Relaxed structures from a DFT study of an ordered monolayer of the alcohol C8H18O (R-OH → RO* + H*, R = octyl, H* on a surface anion) on bare monoclinic WO3(001)

They can include metastable forms, forms that only their symmetry keeps from distorting, and reference structures, such as a clean host or a free molecule. Many lattices were held, and may come from another functional. Learned potentials proposed many of the starting structures, and made any amorphous part.

A slab (16 C, 36 H, 50 O and 16 W atoms), relaxed in rev-vdW-DF2 with the first 32 atoms held:
118
Lattice="5.1873 5.2081 0 -5.2289 5.2081 0 0 0 48" pbc="T T F"
O -1.098 1.441 1.007
O -0.805 6.32 1
O -2.29 4.812 2.746
O 2.88 4.854 2.699
W -1.08 6.256 2.661
W 4.048 6.331 2.661
O -4.856 5.127 2.781
O -2.564 7.489 2.782
O 0.109 2.528 3.24
O 0.368 5.108 3.168
O 2.628 7.508 3.171
O 0.051 7.768 3.194
W 1.564 3.659 3.407
W -3.744 3.763 3.408
O 4.067 5.947 4.964
O -1.424 6.228 4.976
O 1.916 3.687 5.095
O -3.694 4.072 5.104
W -1.072 1.102 6.664
O 0.459 2.131 6.727
O -2.209 2.538 6.728
O 0.05 4.708 6.725
W -1.014 6.202 6.665
O 0.395 7.387 6.666
O 2.626 5.152 7.223
O -2.19 7.699 7.233
O -0.018 9.959 7.222
W 1.601 3.622 7.293
W -3.709 3.694 7.293
O -2.533 5.107 7.284
O -0.984 1.367 8.868
O -0.675 6.237 8.857
O 1.189 3.567 9.01
O 1.479 8.457 9.001
O 3.113 4.631 10.513
O -2.048 4.589 10.593
W 4.183 6.147 10.589
W -1.034 6.15 10.593
O -2.561 7.24 10.639
O -4.65 5.117 10.689
O 0.544 5.132 11.108
O 2.652 7.218 11.061
O 0.084 2.469 11.227
W 1.581 3.565 11.159
O 0.014 7.724 11.163
W 1.568 8.754 11.158
O 4.093 5.78 12.746
O -1.377 6.034 12.766
O 2.044 3.596 12.869
O -3.437 3.869 12.889
O 0.661 1.907 14.413
O 0.595 7.15 14.368
W -0.858 0.86 14.478
O 0.151 4.509 14.524
W -0.898 6.066 14.471
O -1.974 2.385 14.676
O 0.1 9.71 14.848
W 1.723 3.492 15.045
O -1.985 7.581 14.989
W 1.687 8.689 15.052
O -2.396 4.978 15.216
O 2.765 5.035 15.167
O -0.435 1.158 16.696
O 1.249 3.228 16.717
O -0.329 6.185 16.682
O 1.418 8.221 16.725
H 0.194 1.93 16.811
H 0.35 6.915 16.788
H -2.223 6.675 17.409
H 2.85 6.668 17.485
H 3.402 4.22 17.636
H -1.826 4.203 17.651
C -1.273 6.268 17.793
C 3.835 6.317 17.827
C -1.485 4.907 18.427
C 3.724 4.925 18.419
H -0.859 6.991 18.518
H -0.976 1.828 18.576
H -0.523 4.524 18.815
H -0.518 9.792 18.782
H -3.432 5.503 19.154
H 1.78 5.461 19.188
H 1.849 2.991 19.279
H 1.795 8.24 19.289
C -2.53 4.991 19.544
C 2.695 4.954 19.554
C -2.945 3.63 20.105
C 2.296 3.583 20.099
H -2.046 3.075 20.441
H -2.148 5.631 20.362
H 3.077 5.584 20.381
H -2.032 8.239 20.43
H 0.269 1.826 20.903
H 0.24 7.067 20.908
H 0.457 4.336 20.95
H 0.397 9.579 20.958
C 1.305 3.693 21.259
C 1.252 8.947 21.265
C 0.761 2.351 21.748
C 0.726 7.597 21.753
H 1.599 1.7 22.059
H 1.786 4.222 22.105
H -3.458 4.272 22.11
H 1.575 6.956 22.06
H -1.061 3.15 22.595
H -1.304 5.827 22.564
H 3.889 5.825 22.558
H -1.107 8.362 22.608
C -0.231 2.488 22.905
C -0.264 7.714 22.913
C -0.789 1.148 23.38
C -0.798 6.362 23.385
H 0.015 0.489 23.746
H 0.267 3.003 23.748
H 0.021 5.715 23.74
H 0.227 8.235 23.756
H -1.521 6.474 24.208
H 3.67 6.485 24.197

A slab (16 C, 36 H, 50 O and 16 W atoms), relaxed in rev-vdW-DF2 with the first 32 atoms held:
118
Lattice="5.1873 5.2081 0 -5.2289 5.2081 0 0 0 48" pbc="T T F"
O -1.098 1.441 1.007
O -0.805 6.32 1
O -2.29 4.812 2.746
O 2.88 4.854 2.699
W -1.08 6.256 2.661
W 4.048 6.331 2.661
O -4.856 5.127 2.781
O -2.564 7.489 2.782
O 0.109 2.528 3.24
O 0.368 5.108 3.168
O 2.628 7.508 3.171
O 0.051 7.768 3.194
W 1.564 3.659 3.407
W -3.744 3.763 3.408
O 4.067 5.947 4.964
O -1.424 6.228 4.976
O 1.916 3.687 5.095
O -3.694 4.072 5.104
W -1.072 1.102 6.664
O 0.459 2.131 6.727
O -2.209 2.538 6.728
O 0.05 4.708 6.725
W -1.014 6.202 6.665
O 0.395 7.387 6.666
O 2.626 5.152 7.223
O -2.19 7.699 7.233
O -0.018 9.959 7.222
W 1.601 3.622 7.293
W -3.709 3.694 7.293
O -2.533 5.107 7.284
O -0.984 1.367 8.868
O -0.675 6.237 8.857
O 1.195 3.58 9.012
O 1.495 8.457 9.001
O 3.111 4.65 10.543
O -2.051 4.604 10.621
W -1.044 6.174 10.581
W 4.209 6.154 10.593
O -2.563 7.26 10.637
O -4.644 5.119 10.669
O 0.533 5.147 11.123
O 2.668 7.227 11.106
O 0.013 7.73 11.144
O 0.087 2.478 11.225
W 1.578 3.595 11.175
W 1.579 8.749 11.177
O 4.168 5.76 12.775
O -1.393 6.079 12.751
O 2.018 3.605 12.89
O -3.507 3.879 12.908
W -0.968 6.097 14.449
W -0.868 0.882 14.511
O 0.647 1.961 14.472
O 0.546 7.171 14.541
O -1.995 2.409 14.615
O 0.136 4.58 14.62
O 0.124 9.767 14.989
W 1.695 3.514 15.108
O -1.989 7.593 15.058
W 1.688 8.686 15.131
O -2.383 5.014 15.205
O 2.768 5.047 15.153
O -0.668 1.266 16.728
O 1.261 3.289 16.783
O 1.61 8.306 16.821
H -0.036 1.991 16.975
H -0.222 5.876 16.977
H 4.161 4.517 17.236
H -1.685 6.805 17.51
C 4.462 5.433 17.764
H -1.845 4.336 17.909
C -0.816 6.212 17.869
H -4.933 5.282 18.154
H 0.562 7.59 18.157
H 2.562 6.207 18.375
C -1.304 4.986 18.619
O 0.013 7 18.719
C 3.462 5.779 18.85
H 2.59 3.815 18.939
H -0.426 4.415 18.975
H -3.041 5.992 19.424
H -1.313 1.348 19.52
C 3.064 4.528 19.641
H -3.338 3.485 19.679
C -2.225 5.335 19.79
H 3.96 4.013 20.034
C -2.827 4.094 20.448
H 1.286 5.492 20.41
H -1.671 5.934 20.536
H 0.916 3.027 20.559
H -2.013 3.456 20.842
C 2.088 4.827 20.78
H -4.599 5.091 21.19
H 0.203 7.813 21.346
C 1.471 3.555 21.363
C -3.813 4.408 21.572
H 2.608 5.39 21.58
H 2.272 2.859 21.677
H -0.693 2.054 22.238
H -0.25 4.54 22.23
C 0.716 8.365 22.157
H -3.295 4.968 22.375
C 0.527 3.812 22.537
H 1.5 7.682 22.537
H -1.061 9.349 22.899
C -0.145 2.545 23.065
H -1.45 6.839 23.059
C -0.278 8.666 23.28
H 0.632 1.823 23.379
H 1.089 4.3 23.358
C -0.926 7.403 23.849
H -1.892 3.523 23.933
H 0.238 9.216 24.089
C -1.101 2.813 24.226
H -0.168 6.73 24.282
H -1.591 1.888 24.572
H -1.66 7.637 24.636
H -0.567 3.251 25.085

A slab (16 C, 36 H, 50 O and 16 W atoms), relaxed in rev-vdW-DF2 with the first 32 atoms held:
118
Lattice="5.1873 5.2081 0 -5.2289 5.2081 0 0 0 48" pbc="T T F"
O -1.098 1.441 1.007
O -0.805 6.32 1
O -2.29 4.812 2.746
O 2.88 4.854 2.699
W -1.08 6.256 2.661
W 4.048 6.331 2.661
O -4.856 5.127 2.781
O -2.564 7.489 2.782
O 0.109 2.528 3.24
O 0.368 5.108 3.168
O 2.628 7.508 3.171
O 0.051 7.768 3.194
W 1.564 3.659 3.407
W -3.744 3.763 3.408
O 4.067 5.947 4.964
O -1.424 6.228 4.976
O 1.916 3.687 5.095
O -3.694 4.072 5.104
W -1.072 1.102 6.664
O 0.459 2.131 6.727
O -2.209 2.538 6.728
O 0.05 4.708 6.725
W -1.014 6.202 6.665
O 0.395 7.387 6.666
O 2.626 5.152 7.223
O -2.19 7.699 7.233
O -0.018 9.959 7.222
W 1.601 3.622 7.293
W -3.709 3.694 7.293
O -2.533 5.107 7.284
O -0.984 1.367 8.868
O -0.675 6.237 8.857
O 1.192 3.57 9.01
O 1.477 8.457 9.001
O 3.117 4.633 10.522
O -2.047 4.588 10.585
W -1.035 6.147 10.593
W 4.196 6.145 10.589
O -2.559 7.243 10.644
O -4.647 5.117 10.687
O 0.545 5.134 11.107
O 2.654 7.215 11.061
O 0.084 2.471 11.221
W 1.584 3.569 11.161
O 0.016 7.724 11.166
W 1.573 8.743 11.156
O 4.085 5.797 12.76
O -1.383 6.035 12.761
O 2.026 3.601 12.876
O -3.427 3.869 12.885
O 0.097 2.499 14.378
O 0.041 7.742 14.411
W -0.978 0.994 14.48
W -1.012 6.228 14.484
O 0.53 5.119 14.558
O 2.646 7.247 14.685
O -4.671 5.139 14.85
W 1.607 3.618 15.05
O -2.552 7.24 14.978
W -3.58 3.619 15.055
O -2.04 4.665 15.182
O 3.121 4.709 15.201
O -0.645 1.385 16.703
O 1.096 3.447 16.722
O -0.523 6.44 16.702
O 1.232 8.463 16.736
H -0.016 2.153 16.83
H 0.138 7.186 16.816
H 2.613 6.827 17.441
H -2.446 6.851 17.394
H -1.976 4.407 17.691
H 3.228 4.418 17.688
C -1.486 6.491 17.799
C 3.604 6.53 17.816
C 3.535 5.153 18.449
C -1.656 5.134 18.454
H -1.114 7.242 18.519
H -1.259 2.079 18.55
H 4.533 4.849 18.817
H -0.686 4.785 18.851
H -3.611 5.72 19.171
H 1.594 5.697 19.225
H 1.658 3.227 19.312
H 1.626 8.461 19.315
C -2.707 5.215 19.567
C 2.51 5.188 19.588
C 2.108 3.818 20.132
C -3.118 3.854 20.13
H 2.896 5.818 20.413
H -2.333 5.861 20.385
H -2.22 3.304 20.472
H 3.008 3.262 20.462
H 0.079 2.062 20.929
H 0.061 7.293 20.927
H 0.271 4.573 20.987
H 0.219 9.804 20.973
C 1.117 3.926 21.294
C 1.073 9.172 21.286
C 0.569 2.584 21.776
C 0.545 7.822 21.773
H 1.406 1.93 22.088
H -3.641 4.499 22.133
H 1.6 4.451 22.142
H 1.394 7.181 22.081
H -1.26 3.372 22.618
H -1.474 6.046 22.581
H 3.713 6.044 22.593
H -1.291 8.584 22.624
C -0.425 2.719 22.931
C -0.447 7.939 22.931
C -0.972 1.376 23.413
C -0.977 6.586 23.404
H -0.162 0.727 23.783
H 0.068 3.242 23.772
H -0.158 5.944 23.768
H 0.042 8.462 23.774
H -1.707 6.697 24.222
H 3.485 6.711 24.228

A slab (8 C, 18 H, 49 O and 16 W atoms), relaxed in rev-vdW-DF2 with the first 32 atoms held:
91
Lattice="5.1873 5.2081 0 -5.2289 5.2081 0 0 0 48" pbc="T T F"
O -1.098 1.441 1.007
O -0.805 6.32 1
O -2.29 4.812 2.746
O 2.88 4.854 2.699
W -1.08 6.256 2.661
W 4.048 6.331 2.661
O -4.856 5.127 2.781
O -2.564 7.489 2.782
O 0.109 2.528 3.24
O 0.368 5.108 3.168
O 2.628 7.508 3.171
O 0.051 7.768 3.194
W 1.564 3.659 3.407
W -3.744 3.763 3.408
O 4.067 5.947 4.964
O -1.424 6.228 4.976
O 1.916 3.687 5.095
O -3.694 4.072 5.104
W -1.072 1.102 6.664
O 0.459 2.131 6.727
O -2.209 2.538 6.728
O 0.05 4.708 6.725
W -1.014 6.202 6.665
O 0.395 7.387 6.666
O 2.626 5.152 7.223
O -2.19 7.699 7.233
O -0.018 9.959 7.222
W 1.601 3.622 7.293
W -3.709 3.694 7.293
O -2.533 5.107 7.284
O -0.984 1.367 8.868
O -0.675 6.237 8.857
O 1.198 3.575 9.012
O 1.513 8.435 8.997
O 3.117 4.644 10.55
O -2.03 4.593 10.614
O -4.622 5.096 10.605
W 4.246 6.125 10.574
W -1.029 6.17 10.595
O -2.547 7.255 10.649
O 0.541 5.134 11.128
O 2.701 7.212 11.143
O 0.04 7.721 11.147
O 0.098 2.452 11.219
W 1.585 3.582 11.187
W 1.617 8.725 11.165
O 4.276 5.656 12.73
O -1.377 6.079 12.79
O 1.996 3.583 12.902
O -3.493 3.916 12.887
W 4.25 6.077 14.429
W -1.042 6.219 14.524
O 2.735 7.212 14.534
O 0.086 7.705 14.464
O 0.118 2.399 14.599
O 0.503 5.083 14.611
O -2.041 4.639 15.126
O -4.706 5.059 15.094
O -2.518 7.266 15.055
W 1.652 8.721 15.081
W 1.568 3.616 15.168
O 3.125 4.732 15.212
O 1.492 8.231 16.747
O 1.192 3.597 16.848
O -0.545 6.383 16.777
H 0.299 6.903 16.87
H -3.127 5.879 17.008
H -1.766 7.881 17.606
H 0.015 0.285 17.828
C -1.439 6.856 17.849
C -2.615 5.917 17.98
H -2.254 4.895 18.195
H 2.802 5.128 18.466
H -0.832 6.888 18.769
C 0.288 0.353 18.9
H 1.358 2.228 18.861
C -3.643 6.368 19.022
H 0.316 4.691 19.163
H 0.424 9.726 19.226
H -1.098 1.964 19.283
C 3.026 5.301 19.537
C -0.897 0.944 19.664
H 1.547 6.864 19.705
H 3.218 4.299 19.971
H -3.234 6.277 20.045
C 0.587 4.973 20.194
C 1.796 5.911 20.211
H -0.636 1.059 20.733
H 0.808 4.042 20.741
H -0.295 5.433 20.669
H 2.045 6.176 21.255

A slab (8 C, 18 H, 49 O and 16 W atoms), relaxed in rev-vdW-DF2 with the first 32 atoms held:
91
Lattice="5.1873 5.2081 0 -5.2289 5.2081 0 0 0 48" pbc="T T F"
O -1.098 1.441 1.007
O -0.805 6.32 1
O -2.29 4.812 2.746
O 2.88 4.854 2.699
W -1.08 6.256 2.661
W 4.048 6.331 2.661
O -4.856 5.127 2.781
O -2.564 7.489 2.782
O 0.109 2.528 3.24
O 0.368 5.108 3.168
O 2.628 7.508 3.171
O 0.051 7.768 3.194
W 1.564 3.659 3.407
W -3.744 3.763 3.408
O 4.067 5.947 4.964
O -1.424 6.228 4.976
O 1.916 3.687 5.095
O -3.694 4.072 5.104
W -1.072 1.102 6.664
O 0.459 2.131 6.727
O -2.209 2.538 6.728
O 0.05 4.708 6.725
W -1.014 6.202 6.665
O 0.395 7.387 6.666
O 2.626 5.152 7.223
O -2.19 7.699 7.233
O -0.018 9.959 7.222
W 1.601 3.622 7.293
W -3.709 3.694 7.293
O -2.533 5.107 7.284
O -0.984 1.367 8.868
O -0.675 6.237 8.857
O 1.203 3.571 9.012
O 1.508 8.442 9
O -2.032 4.589 10.615
O 3.125 4.643 10.551
O -4.623 5.105 10.621
W 4.238 6.135 10.576
W -1.025 6.161 10.596
O -2.546 7.248 10.661
O 0.553 5.138 11.112
O 2.691 7.217 11.137
O 0.094 2.464 11.212
W 1.59 3.579 11.183
O 0.034 7.724 11.152
W 1.606 8.732 11.171
O 4.264 5.698 12.726
O -1.339 6.032 12.787
O 1.994 3.583 12.899
O -3.496 3.918 12.9
W 4.301 6.044 14.441
O 0.579 7.221 14.382
W -0.904 6.118 14.505
O -1.963 2.383 14.578
O 0.182 4.57 14.642
O 0.601 1.934 14.721
O -2.009 7.603 14.991
W -3.476 3.492 15.082
O 2.806 5.081 15.13
O 0.131 9.794 15.066
W 1.696 3.51 15.18
O -2.365 4.983 15.226
O -0.404 6.269 16.697
O 1.571 8.135 16.728
O 1.47 3.44 16.886
H 0.387 6.856 16.858
H -2.34 6.191 17.403
H -0.824 3.861 17.549
C -1.347 6.436 17.808
H -0.228 1.501 18.036
H -1.342 7.497 18.102
H -2.276 3.83 18.555
C -1.191 4.034 18.575
H 0.371 9.466 18.551
C -0.955 5.5 18.935
H 3.487 6.532 19.011
C -0.629 1.6 19.066
H 0.114 5.663 19.173
C -0.49 3.056 19.509
H -1.103 9.299 19.519
H 0.586 3.313 19.553
C -0.034 9.584 19.574
H -1.523 5.781 19.842
C 0.108 0.634 19.99
H -4.053 6.132 20.037
H 0.679 7.604 20.196
H -0.881 3.166 20.539
C 0.704 8.651 20.534
H -3.424 3.734 20.629
H -0.282 0.747 21.02
H 0.26 8.69 21.542
